Relaxed structures: ZrO

A uniaxial stress strained ZrO along [1-100]. Positive strain is tensile. The atoms and the rest of the lattice relaxed, so that the only stress is the imposed one.

ZrO (P-62m), relaxed in optPBE-vdW (VASP):
{"group": "P-62m", "cell": {"a": 5.325, "c": 3.211}, "sites": [["O", "3f", 0, 0.4052, 0], ["Zr", "1a", 0, 0, 0], ["Zr", "2d", "1/3", "2/3", 0.5]]}

ZrO (P-62m), relaxed in LAK (VASP):
{"group": "P-62m", "cell": {"a": 5.34, "c": 3.237}, "sites": [["O", "3f", 0, 0.4044, 0], ["Zr", "1a", 0, 0, 0], ["Zr", "2d", "1/3", "2/3", 0.5]]}

ZrO (P-62m), -0.8% uniaxial strain along [1-100], relaxed in r2SCAN (our DFT code):
{"group": "Amm2", "cell": {"a": 3.201, "b": 9.08, "c": 5.292}, "sites": [["O", "2a", 0, 0, 0.5941], ["O", "4d", 0, 0.2032, 0.2035], ["Zr", "2a", 0, 0, 0.9992], ["Zr", "4e", 0.5, 0.1668, 0.4999]]}

ZrO (P-62m), -0.8% uniaxial strain along [1-100], relaxed in PBEsol (our DFT code):
{"group": "Amm2", "cell": {"a": 3.172, "b": 9.02, "c": 5.257}, "sites": [["O", "2a", 0, 0, 0.5931], ["O", "4d", 0, 0.2037, 0.204], ["Zr", "2a", 0, 0, 0.9992], ["Zr", "4e", 0.5, 0.1668, 0.4999]]}

ZrO (P-62m), -0.8% uniaxial strain along [1-100], relaxed in LAK (VASP):
{"group": "Amm2", "cell": {"a": 3.244, "b": 9.176, "c": 5.349}, "sites": [["O", "2a", 0, 0, 0.5954], ["O", "4d", 0, 0.2025, 0.2027], ["Zr", "2a", 0, 0, 0.9993], ["Zr", "4e", 0.5, 0.1668, 0.4999]]}

ZrO (P-62m), -0.8% uniaxial strain along [1-100], relaxed in HSE06 (our DFT code):
{"group": "Amm2", "cell": {"a": 3.183, "b": 9.041, "c": 5.269}, "sites": [["O", "2a", 0, 0, 0.594], ["O", "4d", 0, 0.2032, 0.2035], ["Zr", "2a", 0, 0, 0.9993], ["Zr", "4e", 0.5, 0.1668, 0.4999]]}

ZrO (P-62m), +0.8% uniaxial strain along [1-100], relaxed in r2SCAN (our DFT code):
{"group": "Amm2", "cell": {"a": 3.186, "b": 9.226, "c": 5.276}, "sites": [["O", "2a", 0, 0, 0.4056], ["O", "4d", 0, 0.2026, 0.7977], ["Zr", "2a", 0, 0, 0.9993], ["Zr", "4e", 0.5, 0.1666, 0.4999]]}

ZrO (P-62m), +0.8% uniaxial strain along [1-100], relaxed in PBEsol (our DFT code):
{"group": "Amm2", "cell": {"a": 3.155, "b": 9.165, "c": 5.243}, "sites": [["O", "2a", 0, 0, 0.4064], ["O", "4d", 0, 0.203, 0.7973], ["Zr", "2a", 0, 0, 0.9993], ["Zr", "4e", 0.5, 0.1666, 0.4998]]}

ZrO (P-62m), +0.8% uniaxial strain along [1-100], relaxed in LAK (VASP):
{"group": "Amm2", "cell": {"a": 3.23, "b": 9.324, "c": 5.332}, "sites": [["O", "2a", 0, 0, 0.4043], ["O", "4d", 0, 0.2019, 0.7983], ["Zr", "2a", 0, 0, 0.9993], ["Zr", "4e", 0.5, 0.1666, 0.4999]]}

ZrO (P-62m), +0.8% uniaxial strain along [1-100], relaxed in HSE06 (our DFT code):
{"group": "Amm2", "cell": {"a": 3.169, "b": 9.186, "c": 5.253}, "sites": [["O", "2a", 0, 0, 0.4057], ["O", "4d", 0, 0.2026, 0.7976], ["Zr", "2a", 0, 0, 0.9993], ["Zr", "4e", 0.5, 0.1666, 0.4999]]}

ZrO (P-62m), +1.6% uniaxial strain along [1-100], relaxed in r2SCAN (our DFT code):
{"group": "Amm2", "cell": {"a": 3.179, "b": 9.299, "c": 5.267}, "sites": [["O", "2a", 0, 0, 0.4055], ["O", "4d", 0, 0.2022, 0.7982], ["Zr", "2a", 0, 0, 0.9986], ["Zr", "4e", 0.5, 0.1665, 0.4997]]}

ZrO (P-62m), +1.6% uniaxial strain along [1-100], relaxed in PBEsol (our DFT code):
{"group": "Amm2", "cell": {"a": 3.144, "b": 9.238, "c": 5.24}, "sites": [["O", "2a", 0, 0, 0.4061], ["O", "4d", 0, 0.2025, 0.798], ["Zr", "2a", 0, 0, 0.9986], ["Zr", "4e", 0.5, 0.1665, 0.4997]]}

ZrO (P-62m), +1.6% uniaxial strain along [1-100], relaxed in optPBE-vdW (VASP):
{"group": "Amm2", "cell": {"a": 3.196, "b": 9.37, "c": 5.309}, "sites": [["O", "2a", 0, 0, 0.405], ["O", "4d", 0, 0.202, 0.7985], ["Zr", "2a", 0, 0, 0.9986], ["Zr", "4e", 0.5, 0.1665, 0.4997]]}

ZrO (P-62m), +1.6% uniaxial strain along [1-100], relaxed in LAK (VASP):
{"group": "Amm2", "cell": {"a": 3.223, "b": 9.398, "c": 5.324}, "sites": [["O", "2a", 0, 0, 0.4042], ["O", "4d", 0, 0.2016, 0.7988], ["Zr", "2a", 0, 0, 0.9987], ["Zr", "4e", 0.5, 0.1665, 0.4998]]}

ZrO (P-62m), +1.6% uniaxial strain along [1-100], relaxed in HSE06 (our DFT code):
{"group": "Amm2", "cell": {"a": 3.163, "b": 9.259, "c": 5.245}, "sites": [["O", "2a", 0, 0, 0.4056], ["O", "4d", 0, 0.2023, 0.7981], ["Zr", "2a", 0, 0, 0.9987], ["Zr", "4e", 0.5, 0.1665, 0.4998]]}

ZrO (P-62m), +1.6% uniaxial strain along [1-100], relaxed in HSE12 (our DFT code):
{"group": "Amm2", "cell": {"a": 3.16, "b": 9.244, "c": 5.237}, "sites": [["O", "2a", 0, 0, 0.4058], ["O", "4d", 0, 0.2024, 0.798], ["Zr", "2a", 0, 0, 0.9987], ["Zr", "4e", 0.5, 0.1664, 0.4998]]}

ZrO (P-62m), +1.6% uniaxial strain along [1-100], other dimensions held, relaxed in r2SCAN (our DFT code):
{"group": "Amm2", "cell": {"a": 3.193, "b": 9.299, "c": 5.284}, "sites": [["O", "2a", 0, 0, 0.4051], ["O", "4d", 0, 0.2021, 0.7982], ["Zr", "2a", 0, 0, 0.9988], ["Zr", "4e", 0.5, 0.1665, 0.4998]]}

ZrO (P-62m), +1.6% uniaxial strain along [1-100], other dimensions held, relaxed in PBEsol (our DFT code):
{"group": "Amm2", "cell": {"a": 3.164, "b": 9.238, "c": 5.249}, "sites": [["O", "2a", 0, 0, 0.406], ["O", "4d", 0, 0.2026, 0.7979], ["Zr", "2a", 0, 0, 0.9988], ["Zr", "4e", 0.5, 0.1665, 0.4998]]}

ZrO (P-62m), +1.6% uniaxial strain along [1-100], other dimensions held, relaxed in LAK (VASP):
{"group": "Amm2", "cell": {"a": 3.237, "b": 9.398, "c": 5.34}, "sites": [["O", "2a", 0, 0, 0.4038], ["O", "4d", 0, 0.2015, 0.7988], ["Zr", "2a", 0, 0, 0.9989], ["Zr", "4e", 0.5, 0.1665, 0.4999]]}

ZrO (P-62m), +1.6% uniaxial strain along [1-100], other dimensions held, relaxed in HSE06 (our DFT code):
{"group": "Amm2", "cell": {"a": 3.176, "b": 9.259, "c": 5.262}, "sites": [["O", "2a", 0, 0, 0.4052], ["O", "4d", 0, 0.2022, 0.7981], ["Zr", "2a", 0, 0, 0.9989], ["Zr", "4e", 0.5, 0.1665, 0.4998]]}
